Relaxed structures: Re(0001) on Ga2O3(01−12) (corundum structure)

The metal film is strained to fit the substrate, and the learned potential PET-MAD placed it. DFT then relaxed the substrate's upper half and the film's two nearest planes, with the rest of the film rigid.

The interface (48 Ga, 72 O and 68 Re atoms), relaxed in r2SCAN+rVV10:
188
Lattice="4.9745 5.311 0 -9.949 10.6219 0 0 0 29.3257" pbc="T T F"
O 0.739 1.563 5.5
O -3.229 4.218 5.5
O 1.745 4.218 5.5
O -4.236 6.874 5.5
O 0.739 6.874 5.5
O -8.204 9.529 5.5
O -3.229 9.529 5.5
O -4.236 12.185 5.5
Ga 0.163 3.334 5.912
Ga -2.653 5.989 5.912
Ga 2.321 5.989 5.912
Ga -4.812 8.645 5.912
Ga 0.163 8.645 5.912
Ga -7.628 11.3 5.912
Ga -2.653 11.3 5.912
Ga -4.812 13.956 5.912
O -1.526 2.147 6.481
O -0.965 4.802 6.48
O 4.01 4.802 6.48
O -6.5 7.458 6.481
O -1.526 7.458 6.481
O -5.939 10.113 6.48
O -0.965 10.113 6.48
O -6.5 12.769 6.481
Ga -0.039 0.983 7.292
Ga -2.451 3.638 7.292
Ga 2.523 3.638 7.292
Ga -5.013 6.294 7.292
Ga -0.039 6.294 7.292
Ga -7.426 8.949 7.292
Ga -2.451 8.949 7.292
Ga -5.013 11.605 7.292
O 0.774 2.899 7.727
O -3.264 5.555 7.727
O 1.711 5.555 7.727
O -4.201 8.21 7.727
O 0.774 8.21 7.727
O -8.238 10.866 7.727
O -3.264 10.866 7.727
O -4.201 13.521 7.727
O -0.767 1.14 9.079
O -1.721 3.795 9.079
O 3.253 3.795 9.079
O -5.742 6.451 9.079
O -0.768 6.451 9.079
O -6.696 9.106 9.079
O -1.721 9.106 9.079
O -5.742 11.761 9.079
Ga 0.002 3.031 9.455
Ga -2.491 5.686 9.455
Ga 2.483 5.686 9.455
Ga -4.972 8.342 9.455
Ga 0.002 8.342 9.455
Ga -7.466 10.997 9.455
Ga -2.491 10.997 9.455
Ga -4.972 13.653 9.455
O 1.511 1.841 10.206
O -3.998 4.496 10.206
O 0.977 4.496 10.206
O -3.464 7.152 10.206
O 1.511 7.152 10.206
O -8.972 9.807 10.206
O -3.998 9.807 10.206
O -3.464 12.463 10.206
Ga -0.018 0.631 10.948
Ga -4.986 11.28 10.943
Ga -2.496 3.295 10.966
Ga 2.48 3.302 10.952
Ga -4.967 5.975 10.977
Ga 0.026 5.978 10.97
Ga -7.463 8.615 10.957
Ga -2.466 8.617 10.958
O -0.776 2.541 11.312
O -1.701 5.196 11.272
O 3.22 5.194 11.311
O -5.705 7.861 11.306
O -0.742 7.851 11.344
O -6.707 10.509 11.286
O -1.715 10.52 11.297
O -5.742 13.177 11.296
O 0.722 0.772 12.692
O 1.706 3.434 12.704
O -8.215 8.78 12.703
O -3.198 8.801 12.719
O -4.266 11.446 12.692
O -3.221 3.518 12.75
O -4.195 6.097 12.794
O 0.713 6.109 12.772
Ga -2.463 5.33 12.963
Ga -4.935 8.137 13.05
Ga -7.495 10.663 13.034
Ga -2.562 10.694 13.007
Ga -4.964 13.327 13.049
Ga 0.021 2.636 13.055
Ga 2.409 5.268 13.081
Ga 0.083 8.008 13.12
O -1.522 12.188 13.73
O 3.442 6.712 13.826
O -5.973 9.518 13.824
O -6.518 12.126 13.832
O -1.077 4.094 13.907
O -1.559 6.713 13.913
O -0.964 9.466 13.854
O -6 14.743 13.867
Ga -5.143 5.801 14.535
Ga -0.065 0.279 14.643
Ga 2.489 2.937 14.714
Ga -0.115 5.567 14.736
Ga -7.436 8.321 14.661
Ga -2.368 8.305 14.709
Ga -5.081 11.034 14.699
Ga -2.289 2.791 14.809
O 0.722 2.09 14.873
O 1.613 4.728 14.922
O -4.203 7.654 14.885
O -8.249 10.155 14.874
O -3.219 10.368 14.856
O -4.233 12.867 14.876
O 0.814 7.603 14.966
O -3.78 5.098 15.748
Re -2.695 10.661 16.741
Re -7.951 10.092 16.918
Re 0.497 1.692 16.996
Re -4.094 8.11 16.956
Re 1.228 8.723 16.996
Re -4.262 12.808 17.005
Re 1.684 4.231 17.066
Re -2.453 6.019 17.114
Re -0.972 3.836 17.164
Re 2.86 6.648 17.249
Re -6.62 7.896 17.235
Re -6.803 12.592 17.212
Re -5.625 15.053 17.202
Re -5.204 5.66 17.276
Re 0.154 6.372 17.259
Re -1.439 8.483 17.277
Re -5.398 10.316 17.252
Re -8.071 11.611 19.239
Re -4.235 14.405 19.228
Re -2.232 2.882 19.267
Re 0.423 3.177 19.251
Re 3.047 3.5 19.318
Re -3.687 5.035 19.314
Re -1.054 5.363 19.314
Re 1.591 5.667 19.327
Re 4.251 5.992 19.313
Re -5.141 7.261 19.343
Re -2.562 7.517 19.308
Re -3.937 9.724 19.255
Re -2.823 12.2 19.29
Re 0.12 7.898 19.355
Re -6.619 9.442 19.389
Re -1.37 10.052 19.382
Re -5.407 11.926 19.367
Re 0.476 1.623 21.633
Re -0.987 3.81 21.633
Re 1.647 4.123 21.633
Re -5.083 5.685 21.633
Re -2.45 5.997 21.633
Re 0.184 6.309 21.633
Re 2.817 6.622 21.633
Re -6.546 7.872 21.633
Re -3.913 8.184 21.633
Re -1.279 8.496 21.633
Re 1.354 8.809 21.633
Re -8.01 10.058 21.633
Re -5.376 10.371 21.633
Re -2.742 10.683 21.633
Re -6.839 12.558 21.633
Re -4.206 12.87 21.633
Re -5.669 15.057 21.633
Re -2.255 2.873 23.858
Re 0.379 3.185 23.858
Re 3.012 3.498 23.858
Re -3.718 5.06 23.858
Re -1.084 5.372 23.858
Re 1.549 5.685 23.858
Re 4.183 5.997 23.858
Re -5.181 7.247 23.858
Re -2.547 7.559 23.858
Re 0.086 7.871 23.858
Re -6.644 9.434 23.858
Re -4.01 9.746 23.858
Re -1.377 10.058 23.858
Re -8.107 11.62 23.858
Re -5.474 11.933 23.858
Re -2.84 12.245 23.858
Re -4.303 14.432 23.858

The substrate's slab alone (48 Ga and 72 O atoms), relaxed in r2SCAN+rVV10:
120
Lattice="4.9745 5.311 0 -9.949 10.6219 0 0 0 29.3257" pbc="T T F"
O 0.739 1.563 5.5
O -3.229 4.218 5.5
O 1.745 4.218 5.5
O -4.236 6.874 5.5
O 0.739 6.874 5.5
O -8.204 9.529 5.5
O -3.229 9.529 5.5
O -4.236 12.185 5.5
Ga 0.163 3.334 5.912
Ga -2.653 5.989 5.912
Ga 2.321 5.989 5.912
Ga -4.812 8.645 5.912
Ga 0.163 8.645 5.912
Ga -7.628 11.3 5.912
Ga -2.653 11.3 5.912
Ga -4.812 13.956 5.912
O -1.526 2.147 6.481
O -0.965 4.802 6.48
O 4.01 4.802 6.48
O -6.5 7.458 6.481
O -1.526 7.458 6.481
O -5.939 10.113 6.48
O -0.965 10.113 6.48
O -6.5 12.769 6.481
Ga -0.039 0.983 7.292
Ga -2.451 3.638 7.292
Ga 2.523 3.638 7.292
Ga -5.013 6.294 7.292
Ga -0.039 6.294 7.292
Ga -7.426 8.949 7.292
Ga -2.451 8.949 7.292
Ga -5.013 11.605 7.292
O 0.774 2.899 7.727
O -3.264 5.555 7.727
O 1.711 5.555 7.727
O -4.201 8.21 7.727
O 0.774 8.21 7.727
O -8.238 10.866 7.727
O -3.264 10.866 7.727
O -4.201 13.521 7.727
O -0.767 1.14 9.079
O -1.721 3.795 9.079
O 3.253 3.795 9.079
O -5.742 6.451 9.079
O -0.768 6.451 9.079
O -6.696 9.106 9.079
O -1.721 9.106 9.079
O -5.742 11.761 9.079
Ga 0.002 3.031 9.455
Ga -2.491 5.686 9.455
Ga 2.483 5.686 9.455
Ga -4.972 8.342 9.455
Ga 0.002 8.342 9.455
Ga -7.466 10.997 9.455
Ga -2.491 10.997 9.455
Ga -4.972 13.653 9.455
O 1.511 1.841 10.206
O -3.998 4.496 10.206
O 0.977 4.496 10.206
O -3.464 7.152 10.206
O 1.511 7.152 10.206
O -8.972 9.807 10.206
O -3.998 9.807 10.206
O -3.464 12.463 10.206
Ga 0.002 0.653 10.953
Ga -2.492 3.308 10.953
Ga 2.483 3.308 10.953
Ga -4.972 5.964 10.953
Ga 0.002 5.964 10.953
Ga -7.466 8.62 10.953
Ga -2.492 8.62 10.953
Ga -4.972 11.275 10.953
O -0.768 2.545 11.328
O -1.721 5.2 11.328
O 3.253 5.2 11.328
O -5.742 7.856 11.328
O -0.768 7.856 11.328
O -6.696 10.511 11.328
O -1.721 10.511 11.328
O -5.742 13.167 11.328
O 1.711 3.44 12.68
O -4.202 6.096 12.68
O 0.773 6.096 12.68
O -3.264 8.751 12.68
O 1.711 8.751 12.68
O -9.176 11.406 12.68
O -4.202 11.406 12.68
O -3.264 14.062 12.68
Ga -0.039 2.702 13.114
Ga -2.452 5.358 13.114
Ga 2.522 5.358 13.114
Ga -5.014 8.013 13.114
Ga -0.039 8.013 13.114
Ga -7.427 10.668 13.114
Ga -2.452 10.668 13.114
Ga -5.014 13.324 13.114
O -0.966 4.193 13.926
O -1.526 6.849 13.925
O 3.448 6.849 13.925
O -5.94 9.504 13.926
O -0.966 9.504 13.926
O -6.501 12.159 13.925
O -1.526 12.159 13.925
O -5.94 14.815 13.926
Ga 0.162 0.351 14.493
Ga -2.653 3.007 14.493
Ga 2.321 3.007 14.493
Ga -4.813 5.662 14.493
Ga 0.162 5.662 14.493
Ga -7.628 8.318 14.493
Ga -2.653 8.318 14.493
Ga -4.813 10.973 14.493
O 0.737 2.124 14.905
O -3.229 4.779 14.905
O 1.745 4.779 14.905
O -4.237 7.435 14.905
O 0.737 7.435 14.905
O -8.204 10.09 14.905
O -3.229 10.09 14.905
O -4.237 12.745 14.905

The strained film alone (68 Re atoms), relaxed in r2SCAN+rVV10:
68
Lattice="4.9745 5.311 0 -9.949 10.6219 0 0 0 29.3257" pbc="T T F"
Re -2.603 3.348 16.949
Re 0.03 3.66 16.949
Re 2.664 3.972 16.949
Re -4.067 5.534 16.949
Re -1.433 5.847 16.949
Re 1.201 6.159 16.949
Re 3.834 6.472 16.949
Re -5.53 7.721 16.949
Re -2.896 8.034 16.949
Re -0.263 8.346 16.949
Re -6.993 9.908 16.949
Re -4.359 10.221 16.949
Re -1.726 10.533 16.949
Re -8.456 12.095 16.949
Re -5.822 12.407 16.949
Re -3.189 12.72 16.949
Re -4.652 14.907 16.949
Re 0.243 0.534 19.093
Re -1.22 2.721 19.093
Re 1.414 3.033 19.093
Re -2.683 4.908 19.093
Re -0.049 5.22 19.093
Re 2.584 5.532 19.093
Re -4.146 7.094 19.093
Re -1.512 7.407 19.093
Re 1.121 7.719 19.093
Re -8.243 8.969 19.093
Re -5.609 9.281 19.093
Re -2.975 9.594 19.093
Re -0.342 9.906 19.093
Re -7.072 11.468 19.093
Re -4.439 11.781 19.093
Re -1.805 12.093 19.093
Re -5.902 13.967 19.093
Re -2.604 3.348 21.428
Re 0.03 3.661 21.428
Re 2.663 3.973 21.428
Re -4.067 5.535 21.428
Re -1.434 5.848 21.428
Re 1.2 6.16 21.428
Re 3.833 6.473 21.428
Re -5.53 7.722 21.428
Re -2.897 8.035 21.428
Re -0.263 8.347 21.428
Re -6.993 9.909 21.428
Re -4.36 10.221 21.428
Re -1.726 10.534 21.428
Re -8.456 12.096 21.428
Re -5.823 12.408 21.428
Re -3.189 12.721 21.428
Re -4.652 14.908 21.428
Re 0.224 0.537 23.653
Re -1.239 2.723 23.653
Re 1.395 3.036 23.653
Re -2.702 4.91 23.653
Re -0.068 5.223 23.653
Re 2.565 5.535 23.653
Re -4.165 7.097 23.653
Re -1.531 7.41 23.653
Re 1.102 7.722 23.653
Re -8.261 8.972 23.653
Re -5.628 9.284 23.653
Re -2.994 9.596 23.653
Re -0.361 9.909 23.653
Re -7.091 11.471 23.653
Re -4.457 11.783 23.653
Re -1.824 12.096 23.653
Re -5.92 13.97 23.653
